Relaxed structures: Cmcm YSi(001) on Pnma NiSi(011)

6 cells of YSi(001) on 4 of NiSi(011), with [3-10] along [11-1]; the film is strained by +2.7% and −4.5% in the plane and +0.0% along its normal. The learned potential PET-MAD placed the film on the substrate, for up to three pairs of terminations. DFT then relaxed up to 6 Å on each side of the interface, with the rest of the substrate held and the rest of the film rigid, and the same atoms of each slab alone.

The interface (80 Ni, 116 Si and 36 Y atoms), relaxed in r2SCAN+rVV10:
232
Lattice="5.109 6.486 0 -10.218 12.9721 0 0 0 38.4" pbc="T T F"
Si 0.875 1.439 7.128
Si -3.428 4.678 7.12
Si 1.681 4.678 7.12
Si -4.234 7.925 7.128
Si 0.875 7.925 7.128
Si -8.537 11.164 7.12
Si -3.428 11.164 7.12
Si -4.234 14.411 7.128
Ni -0.001 3.39 7.85
Ni -2.555 6.631 7.851
Ni 2.554 6.631 7.851
Ni -5.11 9.876 7.85
Ni -0.001 9.876 7.85
Ni -7.664 13.117 7.851
Ni -2.555 13.117 7.851
Ni -5.11 16.362 7.85
Ni 0.07 5.998 8.091
Ni -2.623 9.242 8.097
Ni 2.486 9.242 8.097
Ni -5.039 12.484 8.091
Ni 0.07 12.484 8.091
Ni -7.732 15.728 8.097
Ni -2.623 15.728 8.097
Ni -5.039 18.97 8.091
Si -0.932 1.446 8.773
Si -1.622 4.692 8.77
Si 3.487 4.692 8.77
Si -6.041 7.932 8.773
Si -0.932 7.932 8.773
Si -6.731 11.178 8.77
Si -1.622 11.178 8.77
Si -6.041 14.418 8.773
Si 0.937 2.918 9.835
Si -3.492 6.159 9.835
Si 1.617 6.159 9.835
Si -4.172 9.404 9.835
Si 0.937 9.404 9.835
Si -8.6 12.645 9.835
Si -3.492 12.645 9.835
Si -4.172 15.89 9.835
Ni -0.052 4.851 10.569
Ni -2.502 8.094 10.569
Ni 2.607 8.094 10.569
Ni -5.161 11.337 10.569
Ni -0.052 11.337 10.569
Ni -7.611 14.58 10.569
Ni -2.502 14.58 10.569
Ni -5.161 17.823 10.569
Ni 0.027 1.036 10.896
Ni -2.58 4.28 10.899
Ni 2.529 4.28 10.899
Ni -5.082 7.522 10.896
Ni 0.027 7.522 10.896
Ni -7.689 10.766 10.899
Ni -2.58 10.766 10.899
Ni -5.082 14.008 10.896
Si -0.921 2.966 11.68
Si -1.632 6.21 11.678
Si 3.477 6.21 11.678
Si -6.03 9.451 11.68
Si -0.921 9.451 11.68
Si -6.741 12.696 11.678
Si -1.632 12.696 11.678
Si -6.03 15.938 11.68
Si 0.914 4.574 12.621
Si -3.469 7.817 12.621
Si 1.64 7.817 12.621
Si -4.195 11.06 12.621
Si 0.914 11.06 12.621
Si -8.578 14.303 12.621
Si -3.469 14.303 12.621
Si -4.195 17.546 12.621
Ni -2.513 3.276 13.398
Ni -0.041 6.519 13.398
Ni 5.068 6.519 13.398
Ni -7.622 9.762 13.398
Ni -2.513 9.762 13.398
Ni -5.15 13.005 13.398
Ni -0.041 13.005 13.398
Ni -7.622 16.248 13.398
Ni 0.041 2.69 13.748
Ni -2.595 5.933 13.748
Ni 2.513 5.933 13.748
Ni -5.068 9.176 13.748
Ni 0.041 9.176 13.748
Ni -7.705 12.419 13.748
Ni -2.595 12.419 13.748
Ni -5.068 15.662 13.748
Si -0.914 4.635 14.524
Si -1.64 7.878 14.524
Si 3.469 7.878 14.524
Si -6.023 11.121 14.524
Si -0.914 11.121 14.524
Si -6.749 14.364 14.524
Si -1.64 14.364 14.524
Si -6.023 17.607 14.524
Si -3.487 15.987 15.447
Si 1.627 3.002 15.473
Si -4.147 6.26 15.485
Si 0.889 6.256 15.506
Si -3.409 9.507 15.503
Si 1.618 9.49 15.513
Si -9.335 12.746 15.464
Si -4.196 12.713 15.474
Ni 2.591 4.949 16.241
Ni -5.104 8.23 16.232
Ni -7.657 11.471 16.226
Ni -5.162 14.662 16.239
Ni -0.054 1.697 16.276
Ni -2.493 4.92 16.273
Ni -0.019 8.172 16.367
Ni -2.521 11.434 16.365
Ni -2.649 14.104 16.544
Ni 0.028 4.335 16.592
Ni -2.528 7.599 16.613
Ni 2.535 7.579 16.575
Ni -5.04 10.847 16.582
Ni -7.741 14.09 16.57
Ni -5.078 17.307 16.555
Ni 0.072 10.889 16.668
Si -6.77 9.581 17.209
Si -0.922 12.855 17.242
Si -6.046 12.77 17.321
Si -6.748 16.015 17.314
Si -1.625 3.027 17.45
Si 4.229 6.273 17.37
Si -0.921 6.223 17.525
Si -1.587 9.541 17.493
Si 1.628 4.627 18.296
Si -4.097 7.88 18.326
Si -8.663 11.114 18.305
Si -4.267 14.338 18.34
Si 0.847 1.383 18.39
Si 1.03 7.787 18.4
Si -3.304 4.606 18.467
Si -3.443 10.925 18.491
Ni -5.26 9.709 18.934
Ni -2.624 12.986 18.903
Ni 2.708 6.488 19.039
Ni -7.667 13.015 18.973
Ni 0.05 9.706 19.051
Ni 0.035 12.332 19.139
Ni -5.188 16.258 19.105
Ni -0.029 3.353 19.167
Ni -2.467 6.598 19.189
Ni -2.619 15.706 19.181
Ni -7.729 15.656 19.315
Ni -5.149 12.287 19.39
Ni 0.211 5.921 19.542
Ni 2.515 9.196 19.509
Ni -5.091 18.94 19.517
Ni -2.493 9.117 19.559
Si -1.045 14.244 19.854
Si -6.123 14.323 20.058
Si 3.417 4.536 20.172
Si -0.865 1.58 20.294
Si -7.108 11.188 20.316
Si -0.565 7.885 20.376
Si -3.307 12.125 20.887
Si -4.234 6.564 21.044
Si 1.045 3.884 21.226
Y -1.72 5.164 21.445
Y -0.883 10.713 21.558
Y -8.592 13.915 21.601
Y -3.805 15.075 21.567
Si -4.889 17.826 21.633
Si -2.516 8.111 21.708
Si 1.645 9.225 21.664
Y -4.941 9.679 21.672
Y 2.398 6.536 21.759
Si -5.599 12.567 21.754
Si -1.366 13.514 22.089
Y -6.96 16.664 23.378
Y -0.946 2.577 23.482
Y -7.664 11.296 23.503
Si 0.57 5.184 23.573
Si 4.875 6.28 23.627
Y -0.151 7.979 23.582
Si 1.479 10.601 23.596
Si -2.735 9.539 23.715
Y -3.469 12.333 23.71
Si -6.122 13.935 23.655
Y -4.246 6.89 23.821
Si -1.835 15.041 23.782
Si 1.03 3.74 25.502
Y -1.63 5.273 25.55
Y 2.605 6.359 25.52
Si 1.898 9.126 25.536
Y -8.465 13.952 25.517
Si -4.928 17.8 25.516
Si -2.32 8.068 25.616
Y -5.002 9.667 25.616
Y -0.761 10.71 25.566
Si -5.781 12.43 25.576
Si -1.492 13.489 25.627
Y -4.184 15.063 25.583
Y -0.923 2.609 27.491
Si 0.664 5.239 27.474
Si 4.921 6.32 27.474
Y -4.329 6.933 27.491
Y -0.072 8.014 27.491
Si -2.742 9.563 27.474
Si 1.515 10.644 27.474
Y -7.735 11.257 27.491
Y -3.478 12.338 27.491
Si -6.148 13.887 27.474
Si -1.891 14.968 27.474
Y -6.883 16.662 27.491
Si 1.042 3.78 29.424
Y -1.631 5.335 29.403
Y 2.627 6.416 29.403
Si -2.364 8.104 29.424
Si 1.894 9.185 29.424
Y -5.037 9.659 29.403
Y -0.779 10.74 29.403
Si -5.77 12.428 29.424
Si -1.512 13.509 29.424
Y -8.443 13.983 29.403
Y -4.185 15.064 29.403
Si -4.918 17.833 29.424
Y -0.939 2.67 31.328
Y -4.345 6.994 31.328
Y -0.087 8.075 31.328
Y -7.751 11.318 31.328
Y -3.493 12.399 31.328
Y -6.899 16.723 31.328
Si 0.691 5.13 31.355
Si -2.715 9.454 31.355
Si 1.543 10.535 31.355
Si -6.12 13.778 31.355
Si -1.863 14.859 31.355
Si -5.269 19.183 31.355

The strained slab of Cmcm YSi(001) alone (36 Si and 36 Y atoms), relaxed in r2SCAN+rVV10:
72
Lattice="5.109 6.486 0 -10.218 12.9721 0 0 0 23.04" pbc="T T F"
Si 1.041 3.854 6.654
Y -1.585 5.242 6.685
Y 2.672 6.323 6.685
Si -2.365 8.179 6.654
Si 1.893 9.26 6.655
Y -4.991 9.566 6.685
Y -0.734 10.647 6.685
Si -5.771 12.503 6.655
Si -1.513 13.584 6.655
Y -8.397 13.889 6.685
Y -4.14 14.971 6.686
Si -4.92 17.908 6.655
Y -0.891 2.57 8.616
Si 0.698 5.181 8.597
Y -4.297 6.894 8.616
Y -0.04 7.975 8.616
Si -2.708 9.505 8.597
Si 1.55 10.586 8.596
Y -7.703 11.218 8.617
Y -3.446 12.299 8.617
Si -6.114 13.829 8.596
Si -1.856 14.91 8.596
Y -6.852 16.623 8.616
Si -5.262 19.234 8.596
Y -1.602 5.292 10.538
Y 2.656 6.373 10.538
Y -5.008 9.616 10.538
Y -0.75 10.697 10.538
Y -8.414 13.94 10.538
Y -4.156 15.021 10.538
Si 1.074 3.732 10.571
Si -2.332 8.056 10.571
Si 1.925 9.137 10.571
Si -5.738 12.38 10.571
Si -1.481 13.461 10.571
Si -4.887 17.785 10.571
Y -0.9 2.606 12.48
Si 0.686 5.236 12.464
Si 4.944 6.317 12.464
Y -4.306 6.93 12.48
Y -0.049 8.011 12.48
Si -2.72 9.56 12.464
Si 1.538 10.641 12.464
Y -7.712 11.254 12.48
Y -3.455 12.335 12.48
Si -6.126 13.884 12.464
Si -1.868 14.965 12.464
Y -6.861 16.659 12.48
Si 1.065 3.777 14.413
Y -1.608 5.333 14.393
Y 2.649 6.414 14.393
Si -2.341 8.101 14.413
Si 1.917 9.182 14.413
Y -5.014 9.657 14.393
Y -0.757 10.738 14.393
Si -5.747 12.425 14.413
Si -1.49 13.506 14.413
Y -8.42 13.981 14.393
Y -4.163 15.062 14.393
Si -4.896 17.83 14.413
Y -0.916 2.667 16.318
Si 0.714 5.127 16.345
Y -4.322 6.992 16.318
Y -0.065 8.072 16.318
Si -2.692 9.451 16.345
Si 1.566 10.532 16.345
Y -7.728 11.316 16.318
Y -3.471 12.397 16.318
Si -6.098 13.775 16.345
Si -1.84 14.856 16.345
Y -6.877 16.721 16.318
Si -5.246 19.18 16.345
